Relaxed structures: P4/nmm LaOCl(001) on R3m InSe(0001)

5 cells of LaOCl(001) on 6 of InSe(0001), with [100] along [1-210]; the film is strained by +2.0% and −1.9% in the plane and +0.2% along its normal. The learned potential PET-MAD placed the film on the substrate, for up to three pairs of terminations. DFT then relaxed up to 6 Å on each side of the interface, with the rest of the substrate held and the rest of the film rigid, and the same atoms of each slab alone.

The interface (30 Cl, 36 In, 30 La, 30 O and 36 Se atoms), relaxed in r2SCAN+rVV10:
162
Lattice="4.022 0 0 0 20.8989 0 0 0 57.6" pbc="T T F"
Se 0.005 0.006 6.612
Se 2.016 3.489 6.612
Se 0.005 6.972 6.612
Se 2.016 10.455 6.612
Se 0.005 13.938 6.612
Se 2.016 17.422 6.612
In 0.005 2.328 7.885
In 2.016 5.812 7.885
In 0.005 9.295 7.885
In 2.016 12.778 7.885
In 0.005 16.261 7.885
In 2.016 19.744 7.885
In 0 2.322 10.68
In 2.011 5.805 10.68
In 0 9.288 10.68
In 2.011 12.772 10.68
In 0 16.255 10.68
In 2.011 19.738 10.68
Se 0 0 11.951
Se 2.011 3.483 11.951
Se 0 6.966 11.951
Se 2.011 10.45 11.951
Se 0 13.933 11.951
Se 2.011 17.416 11.951
Se 0 2.322 15.055
Se 2.011 5.805 15.055
Se 0 9.288 15.055
Se 2.011 12.772 15.055
Se 0 16.255 15.055
Se 2.011 19.738 15.055
In 2.011 1.161 16.325
In 0 4.644 16.325
In 2.011 8.127 16.325
In 0 11.611 16.325
In 2.011 15.094 16.325
In 0 18.577 16.325
In 2.011 1.161 19.113
In 0 4.644 19.113
In 2.011 8.127 19.113
In 0 11.611 19.113
In 2.011 15.094 19.113
In 0 18.577 19.113
Se 0 2.322 20.383
Se 2.011 5.805 20.383
Se 0 9.288 20.383
Se 2.011 12.772 20.383
Se 0 16.255 20.383
Se 2.011 19.738 20.383
Se 2.011 1.161 23.487
Se 0 4.644 23.487
Se 2.011 8.127 23.487
Se 0 11.611 23.487
Se 2.011 15.094 23.487
Se 0 18.577 23.487
In 2.014 10.452 24.739
In 4.019 13.933 24.731
In 2.014 17.415 24.743
In 4.02 -0.001 24.761
In 2.013 3.484 24.768
In 4.019 6.969 24.758
In 4.001 6.987 27.549
In 2.043 10.472 27.507
In 3.991 13.934 27.489
In 2.032 17.395 27.517
In 2.025 3.481 27.575
In 4.008 20.877 27.559
Se 1.99 1.142 28.834
Se 0.019 4.668 28.833
Se 1.983 8.169 28.796
Se 0.04 11.628 28.76
Se 1.97 15.068 28.76
Se 0.029 18.534 28.796
Cl 3.032 2.923 31.961
Cl 3.088 7.067 31.976
Cl 2.954 11.262 32.004
Cl 3.116 15.488 31.999
Cl 2.987 19.682 31.974
La 1.022 0.841 33.339
La 1.027 5.008 33.34
La 1.021 9.184 33.355
La 1.024 13.375 33.36
La 1.027 17.564 33.353
O 3.032 0.84 34.568
O 1.024 2.925 34.553
O 3.039 5.009 34.568
O 1.031 7.098 34.558
O 3.032 9.185 34.572
O 1.013 11.281 34.566
O 3.035 13.375 34.571
O 1.035 15.468 34.565
O 3.038 17.563 34.57
O 1.018 19.649 34.557
La 3.035 2.924 35.771
La 3.038 7.094 35.774
La 3.029 11.279 35.777
La 3.041 15.47 35.777
La 3.032 19.654 35.773
Cl 1.024 0.835 37.11
Cl 1.024 5.015 37.11
Cl 1.024 9.194 37.11
Cl 1.024 13.374 37.11
Cl 1.024 17.554 37.11
Cl 3.035 2.925 38.917
Cl 3.035 7.104 38.917
Cl 3.035 11.284 38.917
Cl 3.035 15.464 38.917
Cl 3.035 19.644 38.917
La 1.024 0.835 40.251
La 1.024 5.015 40.251
La 1.024 9.195 40.251
La 1.024 13.375 40.251
La 1.024 17.554 40.251
O 3.035 0.835 41.471
O 1.024 2.925 41.46
O 3.035 5.015 41.471
O 1.024 7.105 41.46
O 3.035 9.195 41.471
O 1.024 11.285 41.46
O 3.035 13.375 41.471
O 1.024 15.464 41.46
O 3.035 17.554 41.471
O 1.024 19.644 41.46
La 3.035 2.925 42.68
La 3.035 7.105 42.68
La 3.035 11.285 42.68
La 3.035 15.464 42.68
La 3.035 19.644 42.68
Cl 1.024 0.835 44.013
Cl 1.024 5.015 44.013
Cl 1.024 9.194 44.013
Cl 1.024 13.374 44.013
Cl 1.024 17.554 44.013
Cl 3.035 2.925 45.82
Cl 3.035 7.104 45.82
Cl 3.035 11.284 45.82
Cl 3.035 15.464 45.82
Cl 3.035 19.644 45.82
La 1.027 0.837 47.171
La 1.027 5.017 47.171
La 1.027 9.196 47.171
La 1.027 13.376 47.171
La 1.027 17.556 47.171
O 3.04 0.836 48.387
O 1.028 2.925 48.375
O 3.04 5.016 48.387
O 1.028 7.105 48.375
O 3.04 9.196 48.387
O 1.028 11.285 48.375
O 3.04 13.375 48.387
O 1.028 15.465 48.375
O 3.04 17.555 48.387
O 1.028 19.644 48.375
La 3.037 2.924 49.594
La 3.037 7.104 49.594
La 3.037 11.284 49.594
La 3.037 15.463 49.594
La 3.037 19.643 49.594
Cl 1.021 0.837 51.007
Cl 1.021 5.016 51.007
Cl 1.021 9.196 51.007
Cl 1.021 13.376 51.007
Cl 1.021 17.556 51.007

The strained slab of P4/nmm LaOCl(001) alone (30 Cl, 30 La and 30 O atoms), relaxed in r2SCAN+rVV10:
90
Lattice="4.022 0 0 0 20.8989 0 0 0 33.6" pbc="T T F"
Cl 3.034 2.925 7.283
Cl 3.034 7.106 7.284
Cl 3.033 11.285 7.284
Cl 3.032 15.465 7.283
Cl 3.034 19.645 7.283
La 1.022 0.835 8.683
La 1.022 5.015 8.683
La 1.023 9.195 8.683
La 1.025 13.375 8.683
La 1.023 17.555 8.683
O 3.035 0.836 9.903
O 1.024 2.926 9.891
O 3.035 5.015 9.903
O 1.024 7.105 9.891
O 3.035 9.195 9.903
O 1.024 11.286 9.891
O 3.035 13.375 9.903
O 1.023 15.465 9.891
O 3.035 17.555 9.902
O 1.023 19.645 9.891
La 3.034 2.926 11.111
La 3.034 7.105 11.111
La 3.034 11.286 11.111
La 3.035 15.465 11.111
La 3.035 19.645 11.111
Cl 1.022 0.835 12.446
Cl 1.022 5.015 12.446
Cl 1.022 9.195 12.446
Cl 1.022 13.374 12.446
Cl 1.022 17.554 12.446
Cl 3.034 2.925 14.253
Cl 3.034 7.105 14.253
Cl 3.034 11.284 14.253
Cl 3.034 15.464 14.253
Cl 3.034 19.644 14.253
La 1.022 0.835 15.587
La 1.022 5.015 15.587
La 1.022 9.195 15.587
La 1.022 13.375 15.587
La 1.022 17.555 15.587
O 3.034 0.835 16.806
O 1.022 2.925 16.796
O 3.034 5.015 16.806
O 1.022 7.105 16.796
O 3.034 9.195 16.806
O 1.022 11.285 16.796
O 3.034 13.375 16.806
O 1.022 15.465 16.796
O 3.034 17.555 16.806
O 1.022 19.644 16.796
La 3.034 2.925 18.015
La 3.034 7.105 18.015
La 3.034 11.285 18.015
La 3.034 15.465 18.015
La 3.034 19.644 18.015
Cl 1.022 0.835 19.349
Cl 1.022 5.015 19.349
Cl 1.022 9.195 19.349
Cl 1.022 13.374 19.349
Cl 1.022 17.554 19.349
Cl 3.034 2.925 21.156
Cl 3.034 7.105 21.156
Cl 3.034 11.284 21.156
Cl 3.034 15.464 21.156
Cl 3.034 19.644 21.156
La 1.025 0.837 22.507
La 1.025 5.017 22.507
La 1.025 9.197 22.507
La 1.025 13.376 22.507
La 1.025 17.556 22.507
O 3.038 0.836 23.723
O 1.026 2.925 23.711
O 3.038 5.016 23.723
O 1.026 7.105 23.711
O 3.038 9.196 23.723
O 1.026 11.285 23.711
O 3.038 13.376 23.723
O 1.026 15.465 23.711
O 3.038 17.555 23.723
O 1.026 19.645 23.711
La 3.036 2.924 24.93
La 3.036 7.104 24.93
La 3.036 11.284 24.93
La 3.036 15.464 24.93
La 3.036 19.643 24.93
Cl 1.02 0.837 26.343
Cl 1.02 5.017 26.343
Cl 1.02 9.197 26.343
Cl 1.02 13.376 26.343
Cl 1.02 17.556 26.343
